Relaxed surfaces of Na3Au5S4 (Ccc2)

Miller indices refer to the conventional cell with roughly a = 14.8 Å, b = 10.6 Å, c = 7.1 Å. A slab's termination, or an adsorbate's site, needn't be the most stable one. Unless it was free, the lattice is the bulk crystal's, which may come from another functional.

A (100) slab (20 Au, 12 Na and 16 S atoms), relaxed in r2SCAN:
48
Lattice="6.9999 0 0 0 10.5998 0 0 0 29.6887" pbc="T T F"
Na 0.635 1.359 8.162
Na 3.997 9.34 8.344
Au 4.959 5.444 8.909
S 6.643 9.466 8.852
S 6.826 4.002 9.005
Au 1.395 8.023 9.141
S 3.155 1.177 9.227
Au 5.037 2.514 9.282
S 3.379 6.96 9.638
Au 6.699 0.086 10.835
Na 1.755 2.62 11.136
Au 6.959 5.152 11.053
Na 5.437 8.064 11.212
Au 3.272 10.541 11.192
Au 3.073 5.503 11.417
S 6.774 1.281 12.815
Au 4.81 2.517 12.879
S 6.747 6.404 13.006
Au 1.509 7.915 12.979
S 3.419 9.221 13.085
S 3.052 3.994 13.172
Na 0.408 3.757 13.926
Na 4.16 6.629 14.024
Au 6.825 10.531 14.697
Au 3.325 10.531 14.992
Na 0.661 6.629 15.665
Na 3.908 3.757 15.763
S 6.552 3.994 16.516
S 6.919 9.221 16.603
S 3.247 6.404 16.682
Au 5.009 7.915 16.71
Au 1.31 2.517 16.81
S 3.274 1.281 16.874
Au 6.573 5.503 18.272
Na 1.937 8.064 18.477
Au 6.771 10.541 18.496
Na 5.255 2.62 18.553
Au 3.459 5.152 18.636
Au 3.2 0.086 18.854
S 6.879 6.96 20.051
Au 1.537 2.514 20.407
S 6.655 1.177 20.462
Au 4.895 8.023 20.547
S 3.326 4.002 20.684
Au 1.46 5.444 20.78
S 3.143 9.466 20.837
Na 0.497 9.34 21.344
Na 4.135 1.359 21.526

A (100) slab (20 Au, 12 Na and 16 S atoms), relaxed in r2SCAN with the first 18 atoms held:
48
Lattice="6.9999 0 0 0 10.5998 0 0 0 28.7965" pbc="T T F"
Au 4.978 2.559 12.95
Au 1.478 8.041 12.95
S 6.957 1.355 12.97
S 3.457 9.245 12.97
S 3.216 4.055 13.091
S 6.716 6.545 13.091
Na 0.576 3.902 13.952
Na 4.076 6.697 13.952
Au 3.456 0 14.844
Au 6.956 0 14.844
Na 4.076 3.902 15.737
Na 0.576 6.697 15.737
S 6.716 4.055 16.597
S 3.216 6.545 16.597
S 3.457 1.355 16.718
Au 1.478 2.559 16.739
Au 4.978 8.041 16.739
S 6.957 9.245 16.718
Na 0.843 1.38 8.086
Na 4.343 9.219 8.086
Au 3.979 4.74 8.707
Au 0.479 5.859 8.707
S 3.336 1.007 8.964
S 6.836 9.593 8.964
Au 5.139 2.424 9.206
Au 1.639 8.176 9.206
S 0.094 3.667 9.432
S 3.594 6.933 9.432
Au 6.841 0.214 10.957
Au 3.341 10.386 10.957
Na 2.054 2.479 11.202
Na 5.554 8.121 11.202
Au 6.824 5.043 11.339
Au 3.324 5.557 11.339
Au 3.371 5.16 18.466
Au 6.871 5.44 18.466
Au 3.349 0.036 18.614
Au 6.848 10.563 18.614
Na 5.395 2.694 18.652
Na 1.895 7.906 18.652
Au 1.611 2.586 20.312
Au 5.111 8.014 20.312
S 3.484 3.896 20.365
S 6.984 6.703 20.365
S 6.793 1.187 20.573
S 3.293 9.413 20.573
Na 4.158 1.344 21.363
Na 0.658 9.256 21.363

A (001) slab (20 Au, 12 Na and 16 S atoms), relaxed in r2SCAN with the first 21 atoms held:
48
Lattice="9.1301 0 0 -2.9771 8.6311 0 0 0 28.8198" pbc="T T F"
S 6.98 0.003 12.647
S -0.827 8.628 12.647
Au 6.157 2.161 12.806
Au -0.004 6.47 12.806
S 0.764 4.3 12.889
Au 3.077 4.316 12.888
S 5.389 4.331 12.889
Na 0.085 1.656 13.508
Na 6.068 6.975 13.508
Au 3.134 1.132 14.41
Au 3.019 7.499 14.41
Na -1.489 4.316 14.755
S 8.426 2.032 16.147
S -2.273 6.599 16.147
Au 6.118 2.106 16.306
Au 0.035 6.525 16.306
S 3.816 2.124 16.389
Au 3.077 4.316 16.388
S 2.337 6.507 16.389
Na 1.538 0.62 17.008
Na 4.615 8.011 17.008
Na -1.284 4.404 7.732
S 3.945 2.201 8.272
Au 1.553 8.539 8.735
Au 6.184 2.236 8.911
S -0.636 2.115 9.059
S 6.82 6.535 9.1
Au 3.035 4.2 9.152
Au -0.048 6.367 9.594
S 2.299 6.394 9.659
Na 1.691 0.753 9.779
Na 4.617 8.079 9.891
Au 0.036 3.358 10.891
Au 6.068 5.288 10.893
Na 1.616 8.559 11.554
Au 0.028 3.415 17.85
Au 6.078 5.332 17.918
Na 1.648 8.382 18.333
S 6.921 0.098 19.702
Au 3.014 4.441 19.709
S -1.171 8.616 19.743
Au 5.997 2.199 19.76
S 0.699 4.417 19.832
Au -0.188 6.535 19.766
S 5.31 4.4 19.888
Au 3.274 1.727 20.007
Na -0.165 1.821 20.391
Na 5.797 7.008 20.581

A (011) slab (40 Au, 24 Na and 32 S atoms), relaxed in r2SCAN with the first 42 atoms held:
96
Lattice="12.7025 0 0 0 14.8687 0 0 0 26.5023" pbc="T T F"
S 6.893 9.308 11.218
S 0.542 12.995 11.218
Au 8.888 1.895 11.723
Au 2.537 5.54 11.723
Na 0.919 8.327 11.711
Na 7.27 13.977 11.711
Au 2.385 1.895 11.823
Au 8.736 5.54 11.823
Au 5.689 3.675 11.914
Au 12.04 3.759 11.914
Au 12.096 11.11 11.877
Au 5.745 11.193 11.877
Au 12.113 0 11.964
Au 5.762 7.434 11.964
Na 2.651 11.152 12.061
Na 9.002 11.152 12.061
S 10.941 9.187 12.449
S 4.59 13.116 12.449
S 10.983 1.874 12.711
S 4.632 5.56 12.711
Na 4.937 0.892 13.251
Na 11.289 6.542 13.251
S 2.246 9.187 13.997
S 8.597 13.116 13.997
S 2.47 1.874 14.138
S 8.822 5.56 14.138
Na 9.199 0.892 14.632
Na 2.847 6.542 14.632
Au 4.465 9.329 14.644
Au 10.816 12.974 14.644
Au 10.665 9.329 14.744
Au 4.313 12.974 14.744
Au 7.674 3.675 14.798
Au 1.322 3.759 14.798
Au 1.266 11.11 14.834
Au 7.618 11.193 14.834
Au 1.339 0 14.884
Au 7.691 7.434 14.884
Na 4.579 3.717 14.982
Na 10.931 3.717 14.982
S 6.519 1.753 15.37
S 0.168 5.681 15.37
S 3.96 5.792 7.78
S 10.657 9.142 7.826
S 4.431 13.301 7.971
S 10.988 1.723 8.144
Au 9.643 11.034 8.635
Na 0.373 0.147 8.749
Na 5.257 1.139 8.696
Na 11.425 6.522 8.697
Au 0.036 9.56 8.702
Au 3.083 7.646 8.787
Au 3.419 11.4 8.783
Au 6.551 13.044 8.792
Au 3.305 3.889 8.863
Au 9.959 3.581 9.046
Au 9.948 14.721 9.027
Na 0.325 3.378 9.153
Na 6.117 5.611 9.438
Au 11.807 12.379 9.417
S 2.558 1.768 9.52
S 8.891 5.59 9.523
S 2.17 9.632 9.631
S 8.681 12.867 9.673
Au 5.056 9.175 9.755
Na 9.271 8.284 10.203
Na 3.166 14.033 10.355
S 6.668 1.779 11.034
S 0.324 5.646 10.977
S 6.546 9.306 15.676
S 0.192 12.995 15.684
Na 0.468 8.432 16.023
Na 6.962 13.985 16.352
Au 4.874 1.557 16.95
S 10.372 1.975 16.939
S 3.961 5.441 16.978
Au 11.228 5.733 16.984
S 4.226 12.861 17.049
S 10.627 9.255 17.051
Na 4.5 8.117 17.502
Au 3.081 10.888 17.521
Au 12.574 1.868 17.623
Au 6.166 5.519 17.693
Au 9.479 11.171 17.673
Na 10.598 14.23 17.716
Au 2.981 14.713 17.746
Au 3.001 3.47 17.788
Au 9.351 3.882 17.8
Au 9.322 7.45 17.753
Na 0.002 10.928 18.028
Na 6.37 11.25 18.029
Na 1.539 6.22 18.185
S 1.983 8.983 18.236
S 8.359 12.99 18.455
S 1.906 1.654 18.688
S 8.214 5.674 18.724
